Relaxed structures from a DFT study of the Ga vacancy at the threading edge (a-type) dislocation in GaN (P63mc)

They can include metastable forms and reference structures, such as a clean host or a free molecule. Learned potentials proposed many of the starting structures, and made any amorphous part.

The defect in the dipole's cell (Ga339N340, charge +3), relaxed in r2SCAN:
679
Lattice="27.1054 0 -0.0001 1.511 27.6512 -0.0001 0 0 10.3674" pbc="T T T"
Ga 12.821 1.764 -0.001
Ga 2.552 1.917 -0.001
Ga 9.427 1.935 0.001
Ga 5.995 2.091 0.002
Ga 4.134 4.696 0.013
Ga 7.854 4.719 0.014
Ga 1.946 7.343 0.002
Ga 10.047 7.405 0.004
Ga 4.794 7.807 0.003
Ga 7.206 7.832 0.005
Ga 14.913 9.953 -0.001
Ga 27.197 10.041 0.001
Ga 11.901 10.144 0.002
Ga 3.002 10.398 0.004
Ga 8.986 10.448 0.005
Ga 5.993 10.643 0.006
Ga 19.52 12.529 0.001
Ga 22.584 12.542 0
Ga 16.504 12.703 0.003
Ga 13.511 12.912 0
Ga 10.539 13.146 0.001
Ga 4.447 13.301 0.003
Ga 7.525 13.324 0.004
Ga 21.039 15.224 0.002
Ga 18.07 15.429 0.023
Ga 15.098 15.682 0.003
Ga 12.098 15.881 0.001
Ga 9.06 16.038 0.001
Ga 5.971 16.08 0
Ga 19.673 18.128 0.029
Ga 22.421 18.063 0.037
Ga 16.762 18.435 0.023
Ga 13.732 18.618 0.005
Ga 10.645 18.76 0.001
Ga 15.63 21.291 0.019
Ga 26.452 21.337 0.002
Ga 12.372 21.449 0.001
Ga 21.01 23.728 0.007
Ga 17.544 23.892 0.012
Ga 24.513 23.906 0.001
Ga 14.162 24.072 0
Ga 19.339 26.505 -0.001
Ga 15.947 26.658 0.001
Ga 12.56 26.831 0
Ga 18.942 21.107 0.063
Ga 23.135 21.144 0.053
N 19.523 7.006 1.95
N 5.21 7.803 1.949
N 17.975 9.815 1.943
N 21.082 9.768 1.941
N 24.181 9.844 1.941
N 14.906 9.971 1.947
N 27.221 10.051 1.944
N 11.873 10.156 1.948
N 3.039 10.383 1.932
N 8.943 10.433 1.933
N 5.989 10.668 1.919
N 19.529 12.548 1.935
N 22.583 12.557 1.932
N 16.521 12.736 1.945
N 25.583 12.776 1.936
N 13.518 12.933 1.945
N 1.434 13.075 1.936
N 10.54 13.152 1.939
N 4.437 13.31 1.933
N 7.53 13.333 1.934
N 21.049 15.233 1.916
N 24.008 15.48 1.928
N 15.114 15.71 1.946
N 26.961 15.793 1.936
N 12.109 15.895 1.943
N 2.876 16.004 1.937
N 9.069 16.046 1.939
N 5.97 16.083 1.939
N 22.436 18.144 1.933
N 19.768 18.273 1.94
N 25.315 18.498 1.928
N 13.742 18.628 1.947
N 1.251 18.7 1.937
N 4.368 18.807 1.941
N 7.516 18.827 1.943
N 10.652 18.763 1.944
N 2.619 21.471 1.949
N 5.884 21.545 1.95
N 19.519 1.536 1.961
N 16.188 1.595 1.963
N 22.856 1.573 1.961
N 12.817 1.746 1.964
N 26.242 1.71 1.962
N 2.556 1.897 1.967
N 9.42 1.921 1.969
N 5.993 2.077 1.978
N 17.877 4.281 1.957
N 21.165 4.263 1.956
N 24.476 4.329 1.958
N 14.579 4.377 1.96
N 0.734 4.484 1.965
N 11.235 4.538 1.967
N 4.172 4.702 1.982
N 7.811 4.727 1.984
N 22.741 7.023 1.95
N 16.315 7.078 1.952
N 25.97 7.135 1.953
N 13.108 7.222 1.956
N 2.114 7.355 1.959
N 9.871 7.418 1.96
N 6.785 7.818 1.95
N 18.102 15.493 1.952
N 16.783 18.468 1.951
N 23.028 21.041 1.989
N 18.954 21.094 1.969
N 15.635 21.277 1.966
N 26.426 21.307 1.952
N 12.375 21.438 1.954
N 9.132 21.532 1.951
N 21.027 23.682 1.979
N 24.49 23.842 1.965
N 17.547 23.872 1.972
N 14.165 24.048 1.961
N 27.915 24.054 1.957
N 4.18 24.208 1.957
N 10.822 24.2 1.959
N 7.506 24.257 1.958
N 19.349 26.475 1.968
N 22.708 26.468 1.967
N 15.949 26.633 1.965
N 26.115 26.61 1.962
N 2.426 26.795 1.961
N 12.562 26.807 1.963
N 5.824 26.953 1.965
N 9.181 26.957 1.966
Ga 21.521 19.76 2.527
Ga 17.845 0.683 2.589
Ga 21.188 0.677 2.589
Ga 14.476 0.821 2.591
Ga 24.57 0.804 2.589
Ga 0.876 0.98 2.592
Ga 11.092 0.992 2.593
Ga 4.303 1.149 2.592
Ga 7.684 1.154 2.593
Ga 16.214 3.441 2.59
Ga 19.517 3.383 2.589
Ga 22.827 3.418 2.589
Ga 26.176 3.546 2.592
Ga 12.885 3.582 2.593
Ga 2.474 3.726 2.6
Ga 9.506 3.753 2.601
Ga 5.995 3.94 2.608
Ga 17.904 6.123 2.589
Ga 21.134 6.102 2.588
Ga 14.683 6.218 2.59
Ga 24.375 6.166 2.589
Ga 0.526 6.313 2.589
Ga 11.454 6.373 2.589
Ga 3.806 6.502 2.602
Ga 8.19 6.531 2.603
Ga 19.517 8.842 2.591
Ga 16.399 8.919 2.592
Ga 22.652 8.857 2.591
Ga 25.762 8.97 2.593
Ga 13.329 9.069 2.594
Ga 1.699 9.185 2.6
Ga 10.301 9.257 2.601
Ga 4.608 9.583 2.599
Ga 7.388 9.605 2.599
Ga 17.977 11.645 2.593
Ga 21.058 11.592 2.591
Ga 24.139 11.672 2.591
Ga 14.959 11.822 2.592
Ga 27.152 11.899 2.59
Ga 11.959 12.017 2.593
Ga 3.005 12.221 2.593
Ga 8.984 12.272 2.595
Ga 5.991 12.446 2.598
Ga 19.508 14.355 2.597
Ga 22.588 14.362 2.59
Ga 16.536 14.584 2.592
Ga 25.577 14.61 2.584
Ga 13.552 14.789 2.591
Ga 1.43 14.915 2.588
Ga 10.548 14.994 2.591
Ga 4.443 15.127 2.592
Ga 7.516 15.15 2.593
Ga 21.029 17.005 2.56
Ga 23.984 17.295 2.585
Ga 18.199 17.358 2.58
Ga 15.207 17.561 2.595
Ga 26.905 17.632 2.586
Ga 12.158 17.739 2.589
Ga 2.842 17.832 2.587
Ga 5.951 17.912 2.588
Ga 9.072 17.877 2.589
Ga 17.254 20.285 2.56
Ga 24.866 20.287 2.567
Ga 13.955 20.46 2.582
Ga 28.138 20.52 2.576
Ga 4.278 20.636 2.582
Ga 10.73 20.596 2.584
Ga 7.509 20.659 2.584
Ga 19.218 22.883 2.578
Ga 22.799 22.912 2.589
Ga 15.805 23.11 2.585
Ga 26.264 23.141 2.582
Ga 2.536 23.303 2.583
Ga 12.459 23.272 2.586
Ga 5.858 23.379 2.585
Ga 9.154 23.367 2.586
Ga 21.022 25.57 2.59
Ga 17.611 25.71 2.589
Ga 24.439 25.702 2.585
Ga 14.22 25.884 2.589
Ga 27.862 25.892 2.586
Ga 4.156 26.046 2.588
Ga 10.846 26.039 2.589
Ga 7.506 26.097 2.588
N 19.517 3.401 4.549
N 22.83 3.441 4.55
N 17.906 6.13 4.542
N 21.131 6.112 4.542
N 14.696 6.221 4.543
N 24.361 6.176 4.542
N 0.474 6.314 4.541
N 11.509 6.366 4.542
N 3.641 6.498 4.539
N 8.358 6.524 4.54
N 19.515 8.839 4.535
N 16.396 8.908 4.536
N 22.651 8.855 4.534
N 13.332 9.048 4.537
N 25.759 8.96 4.534
N 1.688 9.162 4.538
N 10.316 9.229 4.54
N 4.569 9.558 4.514
N 7.431 9.582 4.515
N 17.968 11.629 4.531
N 21.059 11.584 4.529
N 24.151 11.661 4.528
N 14.941 11.792 4.534
N 27.17 11.875 4.531
N 11.942 11.987 4.537
N 3.015 12.198 4.526
N 8.976 12.247 4.528
N 5.992 12.405 4.518
N 19.504 14.341 4.527
N 22.592 14.354 4.52
N 16.508 14.539 4.53
N 25.593 14.59 4.523
N 13.532 14.76 4.537
N 1.443 14.894 4.528
N 10.532 14.971 4.533
N 4.45 15.103 4.527
N 7.505 15.126 4.528
N 21.038 17.004 4.485
N 18.12 17.266 4.513
N 23.991 17.275 4.513
N 15.187 17.534 4.542
N 26.902 17.616 4.53
N 12.145 17.721 4.537
N 2.841 17.819 4.531
N 5.946 17.901 4.533
N 9.061 17.864 4.534
N 21.698 19.89 4.533
N 17.192 20.267 4.539
N 24.881 20.302 4.531
N 13.943 20.46 4.544
N 28.139 20.526 4.536
N 4.275 20.642 4.539
N 10.723 20.598 4.542
N 7.503 20.664 4.54
N 26.267 23.169 4.55
N 2.535 23.328 4.547
N 5.855 23.4 4.546
N 9.15 23.387 4.548
N 17.842 0.707 4.556
N 21.192 0.702 4.556
N 24.578 0.843 4.552
N 14.469 0.853 4.555
N 0.885 1.023 4.555
N 11.082 1.029 4.558
N 4.311 1.196 4.563
N 7.675 1.198 4.564
N 16.211 3.46 4.551
N 12.88 3.606 4.554
N 26.182 3.577 4.552
N 2.482 3.766 4.564
N 9.499 3.788 4.566
N 5.994 4.02 4.584
N 19.228 22.947 4.561
N 22.829 22.953 4.564
N 15.803 23.135 4.557
N 12.454 23.295 4.551
N 21.026 25.588 4.568
N 17.609 25.744 4.558
N 24.45 25.744 4.553
N 14.213 25.919 4.554
N 27.869 25.932 4.551
N 4.161 26.084 4.553
N 7.504 26.128 4.553
N 10.838 26.074 4.555
Ga 22.418 18.105 5.121
Ga 23.169 21.126 5.117
Ga 16.185 1.617 5.181
Ga 19.516 1.558 5.18
Ga 22.854 1.601 5.18
Ga 26.24 1.74 5.181
Ga 12.821 1.765 5.183
Ga 2.552 1.917 5.183
Ga 9.427 1.935 5.184
Ga 5.995 2.092 5.185
Ga 17.878 4.294 5.179
Ga 21.16 4.278 5.178
Ga 24.464 4.345 5.179
Ga 14.589 4.387 5.179
Ga 0.709 4.488 5.181
Ga 11.262 4.536 5.182
Ga 4.134 4.696 5.196
Ga 7.854 4.719 5.198
Ga 19.52 7.009 5.178
Ga 22.722 7.027 5.178
Ga 16.329 7.077 5.178
Ga 25.916 7.136 5.178
Ga 13.163 7.216 5.178
Ga 1.946 7.343 5.186
Ga 10.047 7.405 5.187
Ga 4.794 7.807 5.186
Ga 7.206 7.832 5.189
Ga 17.972 9.804 5.182
Ga 21.075 9.761 5.181
Ga 24.171 9.837 5.182
Ga 14.912 9.954 5.181
Ga 27.197 10.041 5.184
Ga 11.901 10.144 5.185
Ga 3.002 10.398 5.187
Ga 8.986 10.448 5.189
Ga 5.993 10.643 5.189
Ga 19.52 12.531 5.185
Ga 22.583 12.544 5.182
Ga 16.503 12.703 5.181
Ga 25.591 12.757 5.179
Ga 13.511 12.913 5.182
Ga 1.441 13.068 5.181
Ga 10.539 13.146 5.184
Ga 4.447 13.301 5.186
Ga 7.525 13.324 5.187
Ga 21.042 15.237 5.183
Ga 18.063 15.434 5.179
Ga 24.018 15.446 5.174
Ga 15.097 15.682 5.185
Ga 26.973 15.773 5.177
Ga 12.097 15.881 5.183
Ga 2.888 15.993 5.181
Ga 9.06 16.038 5.184
Ga 5.971 16.08 5.183
Ga 19.663 18.066 5.229
Ga 16.768 18.442 5.185
Ga 25.314 18.485 5.177
Ga 13.731 18.619 5.182
Ga 1.253 18.695 5.178
Ga 4.369 18.809 5.18
Ga 7.513 18.829 5.181
Ga 10.645 18.76 5.182
Ga 18.869 21.135 5.157
Ga 15.618 21.29 5.165
Ga 26.461 21.336 5.153
Ga 12.368 21.45 5.177
Ga 2.63 21.49 5.173
Ga 9.13 21.543 5.178
Ga 5.886 21.559 5.177
Ga 21.013 23.714 5.192
Ga 17.54 23.901 5.183
Ga 24.513 23.909 5.181
Ga 14.16 24.075 5.181
Ga 27.928 24.095 5.177
Ga 4.187 24.234 5.178
Ga 10.819 24.22 5.18
Ga 7.507 24.276 5.179
Ga 19.341 26.504 5.181
Ga 22.708 26.501 5.18
Ga 15.945 26.661 5.183
Ga 26.123 26.655 5.179
Ga 2.432 26.83 5.18
Ga 12.559 26.832 5.182
Ga 5.83 26.976 5.181
Ga 9.179 26.976 5.181
N 20.436 19.911 5.301
N 19.518 1.534 7.144
N 16.188 1.593 7.146
N 22.855 1.572 7.145
N 12.816 1.746 7.148
N 26.245 1.714 7.146
N 17.877 4.28 7.14
N 21.165 4.262 7.14
N 24.476 4.329 7.142
N 14.579 4.375 7.144
N 0.735 4.485 7.149
N 19.523 7.004 7.133
N 22.74 7.022 7.134
N 16.314 7.075 7.135
N 25.97 7.135 7.136
N 13.107 7.218 7.139
N 2.114 7.355 7.142
N 9.871 7.417 7.144
N 5.21 7.803 7.133
N 6.784 7.818 7.134
N 17.975 9.809 7.127
N 21.081 9.765 7.125
N 24.181 9.844 7.125
N 14.901 9.96 7.129
N 27.221 10.049 7.127
N 11.871 10.153 7.131
N 3.038 10.383 7.115
N 8.942 10.432 7.117
N 5.988 10.668 7.103
N 19.528 12.541 7.119
N 22.58 12.555 7.115
N 16.506 12.706 7.124
N 25.584 12.77 7.119
N 13.513 12.927 7.128
N 1.434 13.074 7.12
N 10.537 13.15 7.123
N 4.436 13.309 7.117
N 7.529 13.332 7.118
N 21.043 15.245 7.103
N 18.051 15.417 7.117
N 24.012 15.458 7.106
N 15.098 15.697 7.131
N 26.959 15.79 7.119
N 12.099 15.893 7.126
N 2.876 16.002 7.12
N 9.065 16.045 7.123
N 5.968 16.082 7.122
N 19.576 17.993 7.137
N 22.431 18.085 7.056
N 16.728 18.451 7.134
N 25.319 18.504 7.122
N 13.707 18.632 7.127
N 1.257 18.703 7.121
N 4.37 18.808 7.124
N 7.512 18.828 7.126
N 10.637 18.765 7.127
N 18.633 21.156 7.118
N 23.317 21.152 7.077
N 15.528 21.303 7.127
N 26.527 21.343 7.115
N 12.339 21.448 7.133
N 2.648 21.479 7.129
N 5.889 21.548 7.132
N 9.122 21.536 7.133
N 24.519 23.875 7.15
N 14.15 24.06 7.143
N 27.932 24.07 7.139
N 4.185 24.213 7.14
N 10.816 24.206 7.142
N 7.505 24.261 7.141
N 15.946 26.636 7.148
N 26.123 26.621 7.145
N 2.431 26.802 7.144
N 12.558 26.811 7.146
N 5.826 26.956 7.148
N 9.18 26.96 7.149
N 2.557 1.9 7.151
N 9.419 1.923 7.152
N 5.993 2.079 7.162
N 11.235 4.537 7.151
N 4.172 4.703 7.166
N 7.811 4.728 7.168
N 21.023 23.644 7.169
N 17.53 23.881 7.151
N 19.348 26.468 7.152
N 22.707 26.462 7.151
Ga 19.801 19.795 7.565
Ga 17.846 0.68 7.773
Ga 21.186 0.675 7.772
Ga 14.474 0.824 7.775
Ga 24.573 0.811 7.773
Ga 0.878 0.984 7.776
Ga 11.09 0.994 7.777
Ga 4.303 1.152 7.776
Ga 7.684 1.156 7.777
Ga 16.215 3.439 7.773
Ga 19.517 3.382 7.772
Ga 22.826 3.417 7.772
Ga 26.177 3.548 7.775
Ga 12.885 3.582 7.777
Ga 2.474 3.728 7.784
Ga 9.506 3.754 7.784
Ga 5.995 3.941 7.792
Ga 17.904 6.121 7.773
Ga 21.134 6.101 7.772
Ga 14.683 6.216 7.773
Ga 24.374 6.165 7.773
Ga 0.526 6.314 7.773
Ga 11.453 6.371 7.773
Ga 3.806 6.503 7.786
Ga 8.189 6.531 7.787
Ga 19.517 8.839 7.774
Ga 16.398 8.915 7.776
Ga 22.652 8.856 7.774
Ga 25.762 8.969 7.777
Ga 13.325 9.063 7.778
Ga 1.699 9.184 7.784
Ga 10.299 9.256 7.785
Ga 4.607 9.583 7.782
Ga 7.387 9.604 7.783
Ga 17.975 11.637 7.777
Ga 21.057 11.588 7.775
Ga 24.138 11.67 7.774
Ga 14.948 11.804 7.777
Ga 27.153 11.895 7.774
Ga 11.954 12.013 7.777
Ga 3.005 12.22 7.777
Ga 8.982 12.27 7.779
Ga 5.99 12.445 7.782
Ga 19.501 14.347 7.776
Ga 22.579 14.356 7.774
Ga 16.499 14.534 7.78
Ga 25.583 14.597 7.77
Ga 13.535 14.781 7.776
Ga 1.431 14.913 7.772
Ga 10.541 14.991 7.775
Ga 4.443 15.125 7.776
Ga 7.513 15.149 7.777
Ga 21.024 16.997 7.8
Ga 18.026 17.208 7.818
Ga 24.01 17.251 7.76
Ga 15.147 17.547 7.776
Ga 26.919 17.626 7.77
Ga 12.134 17.735 7.774
Ga 2.846 17.83 7.771
Ga 5.95 17.91 7.772
Ga 9.063 17.875 7.773
Ga 22.379 19.764 7.822
Ga 16.996 20.279 7.801
Ga 25.065 20.328 7.77
Ga 13.887 20.464 7.772
Ga 28.192 20.527 7.766
Ga 4.292 20.637 7.767
Ga 10.71 20.597 7.77
Ga 7.506 20.659 7.769
Ga 19.162 22.924 7.794
Ga 22.853 22.952 7.777
Ga 15.777 23.124 7.77
Ga 26.291 23.165 7.766
Ga 2.546 23.31 7.767
Ga 12.447 23.279 7.77
Ga 5.86 23.381 7.769
Ga 9.15 23.37 7.77
Ga 21.021 25.562 7.772
Ga 17.603 25.718 7.776
Ga 24.451 25.722 7.771
Ga 14.214 25.892 7.775
Ga 27.87 25.903 7.771
Ga 10.843 26.043 7.773
Ga 4.159 26.051 7.771
Ga 7.506 26.1 7.772
N 20.291 19.862 9.514
N 17.842 0.707 9.739
N 21.193 0.703 9.738
N 24.579 0.842 9.737
N 14.469 0.851 9.739
N 0.885 1.023 9.74
N 11.082 1.028 9.742
N 4.311 1.196 9.747
N 7.675 1.198 9.748
N 19.516 3.401 9.733
N 22.83 3.441 9.733
N 16.21 3.46 9.734
N 12.88 3.605 9.738
N 26.182 3.576 9.736
N 2.482 3.766 9.748
N 9.499 3.787 9.75
N 17.906 6.129 9.726
N 21.131 6.112 9.725
N 14.696 6.221 9.727
N 24.362 6.176 9.725
N 0.474 6.314 9.725
N 11.509 6.366 9.726
N 3.641 6.498 9.723
N 8.358 6.524 9.724
N 19.515 8.838 9.719
N 16.396 8.908 9.719
N 22.652 8.854 9.718
N 13.332 9.048 9.721
N 25.759 8.959 9.717
N 1.688 9.161 9.722
N 10.316 9.228 9.724
N 4.569 9.558 9.698
N 7.431 9.582 9.699
N 17.966 11.627 9.715
N 21.06 11.583 9.713
N 24.152 11.66 9.712
N 14.941 11.791 9.72
N 27.17 11.875 9.715
N 11.942 11.986 9.721
N 3.015 12.198 9.71
N 8.976 12.247 9.712
N 5.992 12.405 9.701
N 19.5 14.337 9.706
N 22.594 14.35 9.702
N 16.511 14.538 9.721
N 25.593 14.589 9.708
N 13.532 14.759 9.721
N 1.442 14.894 9.711
N 10.532 14.971 9.717
N 4.45 15.103 9.71
N 7.505 15.126 9.712
N 21.043 16.997 9.7
N 18.116 17.254 9.738
N 23.981 17.274 9.686
N 15.182 17.531 9.722
N 26.9 17.615 9.711
N 12.144 17.721 9.722
N 2.839 17.819 9.715
N 5.945 17.901 9.717
N 9.061 17.864 9.719
N 21.846 19.833 9.656
N 17.198 20.258 9.749
N 24.861 20.31 9.732
N 13.949 20.461 9.735
N 28.132 20.527 9.727
N 4.273 20.642 9.725
N 10.725 20.598 9.729
N 7.503 20.664 9.726
N 22.827 22.942 9.747
N 15.805 23.129 9.738
N 26.268 23.165 9.733
N 2.535 23.327 9.731
N 12.454 23.293 9.735
N 5.855 23.4 9.73
N 9.15 23.386 9.732
N 21.027 25.594 9.745
N 17.61 25.738 9.743
N 24.45 25.743 9.74
N 14.214 25.917 9.739
N 27.869 25.931 9.736
N 4.161 26.083 9.737
N 7.504 26.128 9.737
N 10.838 26.073 9.739
N 5.994 4.019 9.768
N 19.231 22.938 9.75
Ga 16.185 1.617 10.365
Ga 19.516 1.559 10.364
Ga 22.854 1.601 10.364
Ga 26.24 1.739 10.365
Ga 17.878 4.294 10.363
Ga 21.16 4.278 10.362
Ga 24.464 4.345 10.362
Ga 14.589 4.387 10.363
Ga 0.709 4.488 10.365
Ga 11.263 4.536 10.366
Ga 19.52 7.009 10.362
Ga 22.722 7.026 10.362
Ga 16.329 7.077 10.362
Ga 25.917 7.135 10.362
Ga 13.163 7.216 10.362
Ga 17.972 9.803 10.366
Ga 21.075 9.76 10.365
Ga 24.171 9.836 10.366
Ga 25.591 12.756 10.364
Ga 1.441 13.068 10.365
Ga 24.018 15.445 10.364
Ga 26.973 15.772 10.364
Ga 2.887 15.994 10.366
Ga 25.308 18.478 10.365
Ga 1.25 18.693 10.365
Ga 4.368 18.808 10.364
Ga 7.513 18.829 10.366
Ga 2.627 21.49 10.363
Ga 9.131 21.543 10.365
Ga 5.885 21.559 10.363
Ga 27.927 24.093 10.364
Ga 4.186 24.234 10.363
Ga 10.82 24.219 10.365
Ga 7.507 24.275 10.364
Ga 22.709 26.503 10.365
Ga 26.123 26.654 10.366
Ga 2.432 26.829 10.365
Ga 5.83 26.975 10.365
Ga 9.179 26.976 10.366
